Relaxed structures: KGaPH

In KGaPH, every K atom was replaced by Ag or Cs. Each began in the structure of KGaPH, and the atoms and the lattice relaxed within its symmetry.

KGaPH (P3m1), relaxed in LDA (VASP):
{"group": "P3m1", "cell": {"a": 3.873, "c": 5.756}, "sites": [["Ga", "1b", "1/3", "2/3", 0.4781], ["H", "1b", "1/3", "2/3", 0.1953], ["K", "1a", 0, 0, 0.0096], ["P", "1c", "2/3", "1/3", 0.6104]]}

KGaPH (P3m1), relaxed in rMS-RPBEl (VASP):
{"group": "P3m1", "cell": {"a": 3.97, "c": 6.254}, "sites": [["Ga", "1b", "1/3", "2/3", 0.4798], ["H", "1b", "1/3", "2/3", 0.2159], ["K", "1a", 0, 0, 0.9952], ["P", "1c", "2/3", "1/3", 0.6025]]}

KGaPH (P3m1), relaxed in r2SCAN+D4 (our DFT code):
{"group": "P3m1", "cell": {"a": 3.914, "c": 5.908}, "sites": [["Ga", "1b", "1/3", "2/3", 0.4778], ["H", "1b", "1/3", "2/3", 0.202], ["K", "1a", 0, 0, 0.0074], ["P", "1c", "2/3", "1/3", 0.6062]]}

KGaPH (P3m1), relaxed in SOGGA11-X (VASP):
{"group": "P3m1", "cell": {"a": 3.92, "c": 6.06}, "sites": [["Ga", "1b", "1/3", "2/3", 0.4797], ["H", "1b", "1/3", "2/3", 0.2083], ["K", "1a", 0, 0, 0.9986], ["P", "1c", "2/3", "1/3", 0.6068]]}

AgGaPH (P3m1), unstable to distortion according to a learned potential, relaxed in PBEsol (our DFT code):
{"group": "P3m1", "cell": {"a": 3.672, "c": 5.207}, "sites": [["Ag", "1a", 0, 0, 0.9991], ["Ga", "1b", "1/3", "2/3", 0.476], ["H", "1b", "1/3", "2/3", 0.1514], ["P", "1c", "2/3", "1/3", 0.6668]]}

AgGaPH (P3m1), unstable to distortion according to a learned potential, relaxed in LDA (VASP):
{"group": "P3m1", "cell": {"a": 3.621, "c": 5.095}, "sites": [["Ag", "1a", 0, 0, 0.0105], ["Ga", "1b", "1/3", "2/3", 0.4697], ["H", "1b", "1/3", "2/3", 0.1406], ["P", "1c", "2/3", "1/3", 0.6726]]}

AgGaPH (P3m1), unstable to distortion according to a learned potential, relaxed in rMS-RPBEl (VASP):
{"group": "P3m1", "cell": {"a": 3.748, "c": 5.488}, "sites": [["Ag", "1a", 0, 0, 0.9671], ["Ga", "1b", "1/3", "2/3", 0.4855], ["H", "1b", "1/3", "2/3", 0.1829], ["P", "1c", "2/3", "1/3", 0.6579]]}

AgGaPH (P3m1), unstable to distortion according to a learned potential, relaxed in HSE06 (our DFT code):
{"group": "P3m1", "cell": {"a": 3.726, "c": 5.48}, "sites": [["Ag", "1a", 0, 0, 0.9812], ["Ga", "1b", "1/3", "2/3", 0.4821], ["H", "1b", "1/3", "2/3", 0.1774], ["P", "1c", "2/3", "1/3", 0.6526]]}

AgGaPH (P3m1), unstable to distortion according to a learned potential, relaxed in SOGGA11-X (VASP):
{"group": "P3m1", "cell": {"a": 3.748, "c": 5.721}, "sites": [["Ag", "1a", 0, 0, 0.9595], ["Ga", "1b", "1/3", "2/3", 0.4868], ["H", "1b", "1/3", "2/3", 0.2], ["P", "1c", "2/3", "1/3", 0.6471]]}

CsGaPH (P3m1), relaxed in LDA (VASP):
{"group": "P3m1", "cell": {"a": 3.945, "c": 6.4}, "sites": [["Cs", "1a", 0, 0, 0.0008], ["Ga", "1b", "1/3", "2/3", 0.4776], ["H", "1b", "1/3", "2/3", 0.2252], ["P", "1c", "2/3", "1/3", 0.5899]]}

CsGaPH (P3m1), relaxed in rMS-RPBEl (VASP):
{"group": "P3m1", "cell": {"a": 4.058, "c": 6.823}, "sites": [["Cs", "1a", 0, 0, 0.9876], ["Ga", "1b", "1/3", "2/3", 0.4798], ["H", "1b", "1/3", "2/3", 0.2396], ["P", "1c", "2/3", "1/3", 0.5864]]}

CsGaPH (P3m1), relaxed in r2SCAN+D4 (our DFT code):
{"group": "P3m1", "cell": {"a": 3.986, "c": 6.606}, "sites": [["Cs", "1a", 0, 0, 0.9985], ["Ga", "1b", "1/3", "2/3", 0.4769], ["H", "1b", "1/3", "2/3", 0.2318], ["P", "1c", "2/3", "1/3", 0.5861]]}

CsGaPH (P3m1), relaxed in HSE06 (our DFT code):
{"group": "P3m1", "cell": {"a": 4.004, "c": 6.674}, "sites": [["Cs", "1a", 0, 0, 0.9939], ["Ga", "1b", "1/3", "2/3", 0.4782], ["H", "1b", "1/3", "2/3", 0.2334], ["P", "1c", "2/3", "1/3", 0.5879]]}

CsGaPH (P3m1), relaxed in SOGGA11-X (VASP):
{"group": "P3m1", "cell": {"a": 4.002, "c": 6.805}, "sites": [["Cs", "1a", 0, 0, 0.9903], ["Ga", "1b", "1/3", "2/3", 0.4783], ["H", "1b", "1/3", "2/3", 0.2384], ["P", "1c", "2/3", "1/3", 0.5864]]}

AgGaPH (P3m1), held on the lattice of KGaPH, relaxed in r2SCAN (our DFT code):
{"group": "P3m1", "cell": {"a": 3.923, "c": 5.968}, "sites": [["Ag", "1a", 0, 0, 0.9131], ["Ga", "1b", "1/3", "2/3", 0.4989], ["H", "1b", "1/3", "2/3", 0.2276], ["P", "1c", "2/3", "1/3", 0.6538]]}

AgGaPH (P3m1), held on the lattice of KGaPH, relaxed in PBEsol (our DFT code):
{"group": "P3m1", "cell": {"a": 3.906, "c": 5.918}, "sites": [["Ag", "1a", 0, 0, 0.898], ["Ga", "1b", "1/3", "2/3", 0.5028], ["H", "1b", "1/3", "2/3", 0.2285], ["P", "1c", "2/3", "1/3", 0.6642]]}

AgGaPH (P3m1), held on the lattice of KGaPH, relaxed in LDA (VASP):
{"group": "P3m1", "cell": {"a": 3.873, "c": 5.756}, "sites": [["Ag", "1a", 0, 0, 0.9099], ["Ga", "1b", "1/3", "2/3", 0.5004], ["H", "1b", "1/3", "2/3", 0.2166], ["P", "1c", "2/3", "1/3", 0.6665]]}

AgGaPH (P3m1), held on the lattice of KGaPH, relaxed in rMS-RPBEl (VASP):
{"group": "P3m1", "cell": {"a": 3.97, "c": 6.258}, "sites": [["Ag", "1a", 0, 0, 0.8685], ["Ga", "1b", "1/3", "2/3", 0.509], ["H", "1b", "1/3", "2/3", 0.2569], ["P", "1c", "2/3", "1/3", 0.659]]}

AgGaPH (P3m1), held on the lattice of KGaPH, relaxed in HSE06 (our DFT code):
{"group": "P3m1", "cell": {"a": 3.926, "c": 6.053}, "sites": [["Ag", "1a", 0, 0, 0.9066], ["Ga", "1b", "1/3", "2/3", 0.5005], ["H", "1b", "1/3", "2/3", 0.2338], ["P", "1c", "2/3", "1/3", 0.6524]]}

AgGaPH (P3m1), held on the lattice of KGaPH, relaxed in SOGGA11-X (VASP):
{"group": "P3m1", "cell": {"a": 3.92, "c": 6.061}, "sites": [["Ag", "1a", 0, 0, 0.9154], ["Ga", "1b", "1/3", "2/3", 0.4984], ["H", "1b", "1/3", "2/3", 0.2322], ["P", "1c", "2/3", "1/3", 0.6473]]}
